Relaxed surfaces of Cr2WO6 (Pbcn)

Miller indices refer to the conventional cell with roughly a = 4.5 Å, b = 16.5 Å, c = 4.9 Å. A slab's termination, or an adsorbate's site, needn't be the most stable one. Unless it was free, the lattice is the bulk crystal's, which may come from another functional.

A (130) slab with O2H added as an adsorbate (24 Cr, 1 H, 74 O and 12 W atoms, net moment 1 μB), relaxed in r2SCAN+U with the first 36 atoms held:
111
Lattice="4.9789 0 0 0 21.3222 0 0 0 24.1829" pbc="T T F"
O 2.242 9.39 6.14
O 0.241 20.05 6.14
O 0.284 5.762 6.158
O 2.199 16.423 6.158
O 2.163 2.224 6.254
O 0.32 12.885 6.254
O 2.904 6.819 6.846
O 4.558 17.48 6.846
O 4.603 3.189 6.937
Cr 3.791 5.03 6.902
O 4.522 10.269 6.901
O 2.859 13.85 6.937
Cr 3.67 15.691 6.902
O 2.94 20.93 6.901
Cr 3.71 1.405 7.028
Cr 3.752 12.066 7.028
W 3.523 8.568 7.085
W 3.939 19.229 7.085
O 0.318 8.055 7.59
O 2.165 18.716 7.589
O 1.98 4.447 7.722
Cr 1.144 6.24 7.721
O 0.503 15.108 7.721
Cr 1.339 16.901 7.721
O 0.441 0.914 7.78
W 1.269 2.726 7.764
Cr 1.158 9.848 7.84
O 2.042 11.575 7.78
W 1.214 13.387 7.764
Cr 1.325 20.509 7.84
O 2.861 1.931 8.629
O 4.478 5.503 8.602
O 4.6 12.592 8.629
O 2.984 16.164 8.602
O 2.807 8.976 8.675
O 4.655 19.637 8.675
O 0.452 2.936 9.575
O 2.123 6.493 9.582
O 2.029 13.595 9.571
O 0.375 17.162 9.604
O 2.117 20.741 9.645
O 0.377 10.073 9.655
W 3.691 5.733 10.339
W 3.8 16.4 10.345
Cr 3.766 2.204 10.362
O 2.934 4.003 10.431
O 4.536 7.497 10.398
Cr 3.72 9.28 10.442
Cr 3.686 12.868 10.367
O 4.527 14.663 10.424
O 2.925 18.17 10.418
Cr 3.742 19.92 10.439
O 4.632 0.412 10.504
O 2.829 11.062 10.511
O 2.04 1.62 11.245
O 0.348 5.213 11.175
Cr 1.242 7.008 11.249
O 0.441 12.28 11.248
O 2.15 15.883 11.188
Cr 1.213 3.421 11.308
O 2.043 8.781 11.294
W 1.187 10.569 11.342
Cr 1.28 14.1 11.311
O 0.447 19.459 11.288
W 1.283 21.208 11.305
Cr 1.276 17.667 11.356
O 2.874 6.2 12.035
O 4.578 16.869 12.032
O 4.522 2.682 12.11
O 4.606 9.786 12.105
O 2.931 13.35 12.103
O 2.86 20.465 12.094
O 0.323 7.305 13.013
O 0.352 14.345 13.042
O 0.482 0.134 13.065
O 2.139 3.673 13.055
O 1.979 10.78 13.08
O 2.081 17.988 13.122
Cr 3.656 6.43 13.849
Cr 3.733 17.161 13.807
W 3.732 2.898 13.909
O 4.558 4.688 13.907
W 3.737 13.579 13.92
O 2.909 15.37 13.91
Cr 3.777 20.666 13.862
O 2.983 1.166 13.992
Cr 3.622 10.057 13.96
O 4.45 11.84 13.962
O 4.621 18.928 14.015
O 2.814 8.213 14.102
W 1.037 7.724 14.601
Cr 1.196 14.879 14.637
Cr 1.17 0.521 14.739
O 0.418 2.387 14.712
Cr 1.296 4.205 14.656
O 2.093 13.09 14.739
O 2.043 5.997 14.779
O 0.403 9.457 14.833
Cr 1.284 11.266 14.774
O 0.407 16.654 14.772
O 2.108 20.199 14.786
W 1.316 18.343 14.877
O 2.848 3.391 15.431
O 4.639 14.053 15.431
O 4.75 6.873 15.544
O 2.751 10.514 15.521
O 2.812 17.593 15.509
O 4.768 21.239 15.495
O 0.62 18.849 16.601
O 1.484 19.375 17.598
H 0.82 19.726 18.208

A (130) slab with O2H added as an adsorbate (24 Cr, 1 H, 74 O and 12 W atoms, net moment 1 μB), relaxed in r2SCAN+U with the first 36 atoms held:
111
Lattice="4.9789 0 0 0 21.3222 0 0 0 24.1829" pbc="T T F"
O 2.242 9.39 6.14
O 0.241 20.05 6.14
O 0.284 5.762 6.158
O 2.199 16.423 6.158
O 2.163 2.224 6.254
O 0.32 12.885 6.254
O 2.904 6.819 6.846
O 4.558 17.48 6.846
O 4.603 3.189 6.937
Cr 3.791 5.03 6.902
O 4.522 10.269 6.901
O 2.859 13.85 6.937
Cr 3.67 15.691 6.902
O 2.94 20.93 6.901
Cr 3.71 1.405 7.028
Cr 3.752 12.066 7.028
W 3.523 8.568 7.085
W 3.939 19.229 7.085
O 0.318 8.055 7.59
O 2.165 18.716 7.589
O 1.98 4.447 7.722
Cr 1.144 6.24 7.721
O 0.503 15.108 7.721
Cr 1.339 16.901 7.721
O 0.441 0.914 7.78
W 1.269 2.726 7.764
Cr 1.158 9.848 7.84
O 2.042 11.575 7.78
W 1.214 13.387 7.764
Cr 1.325 20.509 7.84
O 2.861 1.931 8.629
O 4.478 5.503 8.602
O 4.6 12.592 8.629
O 2.984 16.164 8.602
O 2.807 8.976 8.675
O 4.655 19.637 8.675
O 0.451 2.935 9.57
O 2.108 6.503 9.602
O 2.033 13.595 9.573
O 0.362 17.155 9.579
O 0.374 10.078 9.653
O 2.105 20.736 9.654
W 3.666 5.736 10.341
W 3.774 16.395 10.338
Cr 3.773 2.205 10.366
O 2.932 4.004 10.426
O 4.535 7.508 10.413
Cr 3.723 9.264 10.441
Cr 3.697 12.864 10.362
O 4.529 14.665 10.429
O 2.928 18.161 10.395
Cr 3.74 19.943 10.44
O 4.631 0.402 10.51
O 2.832 11.071 10.511
O 2.04 1.621 11.247
O 0.333 5.225 11.186
O 0.448 12.279 11.247
O 2.138 15.878 11.173
Cr 1.244 17.672 11.247
Cr 1.198 3.436 11.312
Cr 1.212 7.008 11.332
O 2.042 8.794 11.294
W 1.203 10.548 11.323
Cr 1.274 14.086 11.306
O 0.439 19.444 11.292
W 1.294 21.229 11.343
O 2.878 6.214 12.029
O 4.591 16.868 12.031
O 4.525 2.688 12.101
O 4.604 9.794 12.103
O 2.942 13.352 12.105
O 2.855 20.45 12.103
O 2.118 3.684 13.044
O 2.163 17.973 13.011
O 0.503 0.122 13.08
O 0.388 7.337 13.108
O 2.004 10.784 13.08
O 0.359 14.352 13.051
Cr 3.693 6.482 13.813
Cr 3.813 17.105 13.844
W 3.714 2.915 13.917
O 4.541 4.707 13.893
Cr 3.679 10.008 13.892
O 4.484 11.834 13.927
W 3.736 13.574 13.903
O 2.924 15.365 13.902
O 3.005 1.179 13.959
Cr 3.837 20.719 13.959
O 2.827 8.262 14.078
O 4.654 18.885 14.097
Cr 1.272 4.214 14.64
W 1.451 18.389 14.601
O 0.378 2.43 14.739
O 2.05 5.989 14.745
Cr 1.233 11.263 14.715
O 2.095 13.08 14.723
Cr 1.203 14.88 14.654
Cr 1.193 0.605 14.777
W 1.099 7.678 14.831
O 0.396 9.499 14.835
O 0.445 16.67 14.781
O 2.079 20.125 14.836
O 2.813 3.396 15.426
O 4.642 14.039 15.421
O 4.647 6.858 15.518
O 2.828 10.607 15.543
O 2.722 17.543 15.54
O 4.704 21.18 15.521
H 2.768 9.894 16.258
O 1.771 7.91 16.759
O 2.597 8.766 17.293

A (130) slab with O2H added as an adsorbate (24 Cr, 1 H, 74 O and 12 W atoms, net moment 1 μB), relaxed in r2SCAN+U with the first 36 atoms held:
111
Lattice="4.9789 0 0 0 21.3222 0 0 0 24.1829" pbc="T T F"
O 2.242 9.39 6.14
O 0.241 20.05 6.14
O 0.284 5.762 6.158
O 2.199 16.423 6.158
O 2.163 2.224 6.254
O 0.32 12.885 6.254
O 2.904 6.819 6.846
O 4.558 17.48 6.846
O 4.603 3.189 6.937
Cr 3.791 5.03 6.902
O 4.522 10.269 6.901
O 2.859 13.85 6.937
Cr 3.67 15.691 6.902
O 2.94 20.93 6.901
Cr 3.71 1.405 7.028
Cr 3.752 12.066 7.028
W 3.523 8.568 7.085
W 3.939 19.229 7.085
O 0.318 8.055 7.59
O 2.165 18.716 7.589
O 1.98 4.447 7.722
Cr 1.144 6.24 7.721
O 0.503 15.108 7.721
Cr 1.339 16.901 7.721
O 0.441 0.914 7.78
W 1.269 2.726 7.764
Cr 1.158 9.848 7.84
O 2.042 11.575 7.78
W 1.214 13.387 7.764
Cr 1.325 20.509 7.84
O 2.861 1.931 8.629
O 4.478 5.503 8.602
O 4.6 12.592 8.629
O 2.984 16.164 8.602
O 2.807 8.976 8.675
O 4.655 19.637 8.675
O 0.451 2.936 9.567
O 2.108 6.505 9.626
O 0.359 10.072 9.647
O 2.032 13.597 9.57
O 0.363 17.154 9.579
O 2.106 20.732 9.654
W 3.672 5.742 10.345
W 3.775 16.393 10.337
Cr 3.775 2.206 10.365
O 2.939 4.006 10.424
O 4.543 7.51 10.44
Cr 3.712 9.265 10.449
Cr 3.692 12.861 10.357
O 4.527 14.662 10.427
O 2.929 18.159 10.396
Cr 3.741 19.94 10.441
O 4.633 0.401 10.511
O 2.817 11.069 10.494
O 2.042 1.616 11.24
O 0.338 5.224 11.202
O 0.444 12.281 11.238
O 2.138 15.876 11.172
Cr 1.245 17.668 11.247
Cr 1.204 3.434 11.303
O 2.028 8.795 11.298
W 1.188 10.547 11.312
Cr 1.273 14.086 11.302
O 0.44 19.44 11.291
W 1.295 21.225 11.341
Cr 1.215 7.008 11.386
O 2.899 6.215 12.044
O 4.593 16.862 12.03
O 4.533 2.684 12.102
O 4.579 9.819 12.109
O 2.938 13.349 12.098
O 2.856 20.444 12.104
O 2.133 3.657 13.022
O 0.365 14.346 13.048
O 2.168 17.961 13.012
O 0.503 0.111 13.08
O 2.005 10.774 13.05
O 0.416 7.354 13.191
Cr 3.735 6.483 13.806
Cr 3.818 17.089 13.845
W 3.72 2.896 13.914
O 4.541 4.705 13.908
Cr 3.634 9.982 13.948
O 4.484 11.82 13.885
W 3.742 13.557 13.891
O 2.929 15.351 13.905
O 3.006 1.165 13.961
Cr 3.84 20.704 13.96
O 2.86 8.267 14.051
O 4.657 18.871 14.1
Cr 1.279 4.201 14.599
W 1.454 18.373 14.602
O 0.383 2.414 14.733
O 2.054 5.961 14.68
Cr 1.232 11.236 14.677
O 2.108 13.057 14.721
Cr 1.21 14.86 14.654
Cr 1.195 0.589 14.776
O 0.35 9.505 14.751
O 0.449 16.652 14.781
O 2.081 20.11 14.837
W 1.162 7.669 14.952
O 2.816 3.39 15.416
O 2.888 10.571 15.384
O 4.65 14.009 15.413
O 2.726 17.53 15.543
O 4.705 21.167 15.523
O 4.631 6.919 15.598
H 3.19 7.379 16.599
O 1.689 8.644 16.567
O 2.231 7.34 16.868

A (130) slab with O2H added as an adsorbate (24 Cr, 1 H, 74 O and 12 W atoms, net moment 0.9 μB), relaxed in r2SCAN+U with the first 36 atoms held:
111
Lattice="4.9789 0 0 0 21.3222 0 0 0 24.1829" pbc="T T F"
O 2.242 9.39 6.14
O 0.241 20.05 6.14
O 0.284 5.762 6.158
O 2.199 16.423 6.158
O 2.163 2.224 6.254
O 0.32 12.885 6.254
O 2.904 6.819 6.846
O 4.558 17.48 6.846
O 4.603 3.189 6.937
Cr 3.791 5.03 6.902
O 4.522 10.269 6.901
O 2.859 13.85 6.937
Cr 3.67 15.691 6.902
O 2.94 20.93 6.901
Cr 3.71 1.405 7.028
Cr 3.752 12.066 7.028
W 3.523 8.568 7.085
W 3.939 19.229 7.085
O 0.318 8.055 7.59
O 2.165 18.716 7.589
O 1.98 4.447 7.722
Cr 1.144 6.24 7.721
O 0.503 15.108 7.721
Cr 1.339 16.901 7.721
O 0.441 0.914 7.78
W 1.269 2.726 7.764
Cr 1.158 9.848 7.84
O 2.042 11.575 7.78
W 1.214 13.387 7.764
Cr 1.325 20.509 7.84
O 2.861 1.931 8.629
O 4.478 5.503 8.602
O 4.6 12.592 8.629
O 2.984 16.164 8.602
O 2.807 8.976 8.675
O 4.655 19.637 8.675
O 0.454 2.935 9.568
O 2.108 6.499 9.608
O 0.369 10.074 9.645
O 2.029 13.595 9.569
O 0.363 17.158 9.576
O 2.108 20.738 9.653
W 3.664 5.755 10.345
W 3.778 16.383 10.341
Cr 3.771 2.212 10.362
O 2.935 4.003 10.422
O 4.544 7.503 10.423
Cr 3.721 9.27 10.439
Cr 3.692 12.853 10.367
O 4.526 14.665 10.429
O 2.93 18.164 10.392
Cr 3.742 19.937 10.442
O 4.634 0.406 10.51
O 2.829 11.066 10.503
O 2.043 1.622 11.244
O 0.336 5.217 11.189
O 0.441 12.28 11.245
O 2.139 15.881 11.169
Cr 1.249 17.67 11.24
Cr 1.209 3.445 11.301
O 2.038 8.791 11.294
W 1.194 10.542 11.335
Cr 1.276 14.077 11.313
O 0.444 19.448 11.291
W 1.293 21.23 11.333
Cr 1.203 7.009 11.389
O 2.894 6.21 12.035
O 4.594 16.872 12.027
O 4.528 2.683 12.103
O 4.599 9.79 12.091
O 2.937 13.353 12.105
O 2.858 20.454 12.106
O 2.138 3.681 13.031
O 0.364 14.356 13.049
O 2.169 17.972 13.006
O 0.499 0.13 13.079
O 0.403 7.305 13.134
O 1.975 10.785 13.071
Cr 3.734 6.489 13.809
Cr 3.817 17.099 13.842
W 3.744 2.907 13.906
O 4.57 4.691 13.895
Cr 3.634 10.001 13.908
O 4.46 11.834 13.938
W 3.748 13.551 13.914
O 2.929 15.374 13.906
Cr 3.83 20.714 13.942
O 3.006 1.176 13.974
O 2.824 8.212 14.036
O 4.657 18.901 14.098
Cr 1.318 4.266 14.603
Cr 1.216 14.875 14.649
W 1.453 18.38 14.595
O 0.402 2.439 14.737
O 2.08 5.951 14.677
Cr 1.259 11.246 14.748
O 2.102 13.089 14.734
Cr 1.189 0.604 14.77
O 0.348 9.491 14.814
O 0.455 16.681 14.778
O 2.075 20.137 14.826
W 1.139 7.768 14.963
O 2.808 3.403 15.401
O 4.648 14.05 15.422
O 4.698 6.814 15.492
O 2.774 10.526 15.505
O 2.735 17.569 15.544
O 4.714 21.204 15.517
H 2.907 9.556 16.571
O 1.863 8.009 16.66
O 2.876 8.753 17.234

A (130) slab (24 Cr, 72 O and 12 W atoms), relaxed in r2SCAN+U with the first 36 atoms held:
108
Lattice="4.9789 0 0 0 21.3222 0 0 0 24.1829" pbc="T T F"
O 2.242 9.39 6.14
O 0.241 20.05 6.14
O 0.284 5.762 6.158
O 2.199 16.423 6.158
O 2.163 2.224 6.254
O 0.32 12.885 6.254
O 2.904 6.819 6.846
O 4.558 17.48 6.846
O 4.603 3.189 6.937
Cr 3.791 5.03 6.902
O 4.522 10.269 6.901
O 2.859 13.85 6.937
Cr 3.67 15.691 6.902
O 2.94 20.93 6.901
Cr 3.71 1.405 7.028
Cr 3.752 12.066 7.028
W 3.523 8.568 7.085
W 3.939 19.229 7.085
O 0.318 8.055 7.59
O 2.165 18.716 7.589
O 1.98 4.447 7.722
Cr 1.144 6.24 7.721
O 0.503 15.108 7.721
Cr 1.339 16.901 7.721
O 0.441 0.914 7.78
W 1.269 2.726 7.764
Cr 1.158 9.848 7.84
O 2.042 11.575 7.78
W 1.214 13.387 7.764
Cr 1.325 20.509 7.84
O 2.861 1.931 8.629
O 4.478 5.503 8.602
O 4.6 12.592 8.629
O 2.984 16.164 8.602
O 2.807 8.976 8.675
O 4.655 19.637 8.675
O 0.452 2.934 9.574
O 2.12 6.498 9.577
O 2.031 13.595 9.574
O 0.363 17.159 9.577
O 0.38 10.079 9.655
O 2.103 20.74 9.655
W 3.684 5.729 10.338
W 3.778 16.389 10.338
Cr 3.771 2.202 10.368
O 2.933 4.006 10.43
O 4.534 7.504 10.392
Cr 3.725 9.281 10.439
Cr 3.691 12.862 10.368
O 4.529 14.668 10.43
O 2.928 18.165 10.392
Cr 3.737 19.942 10.439
O 4.629 0.407 10.511
O 2.833 11.068 10.512
O 0.343 5.222 11.171
Cr 1.236 7.01 11.243
O 2.139 15.884 11.171
Cr 1.247 17.671 11.243
O 2.04 1.623 11.252
Cr 1.202 3.428 11.315
O 2.045 8.787 11.291
W 1.194 10.562 11.345
O 0.443 12.284 11.253
Cr 1.281 14.089 11.315
O 0.439 19.448 11.291
W 1.289 21.223 11.345
O 2.869 6.212 12.027
O 4.592 16.872 12.027
O 4.52 2.695 12.11
O 4.609 9.792 12.105
O 2.941 13.356 12.109
O 2.853 20.453 12.105
O 0.317 7.315 13.008
O 2.165 17.975 13.007
O 0.495 0.127 13.08
O 2.111 3.698 13.055
O 1.988 10.788 13.081
O 0.372 14.359 13.055
Cr 3.647 6.443 13.842
Cr 3.814 17.104 13.842
W 3.703 2.904 13.92
O 4.531 4.715 13.903
W 3.758 13.565 13.92
O 2.93 15.376 13.903
O 2.993 1.182 13.962
Cr 3.634 10.051 13.962
O 4.469 11.843 13.962
Cr 3.829 20.712 13.962
O 2.808 8.236 14.095
O 4.654 18.897 14.093
W 1.033 7.723 14.598
W 1.45 18.384 14.597
O 0.37 2.44 14.746
Cr 1.262 4.224 14.655
O 2.113 13.101 14.746
Cr 1.221 14.886 14.655
Cr 1.181 0.6 14.781
O 2.033 6.021 14.781
O 0.415 9.473 14.836
Cr 1.302 11.261 14.781
O 0.45 16.682 14.782
O 2.068 20.133 14.836
O 2.809 3.405 15.43
O 4.652 14.067 15.43
O 4.731 6.901 15.543
O 2.774 10.529 15.524
O 2.73 17.562 15.542
O 4.688 21.19 15.524
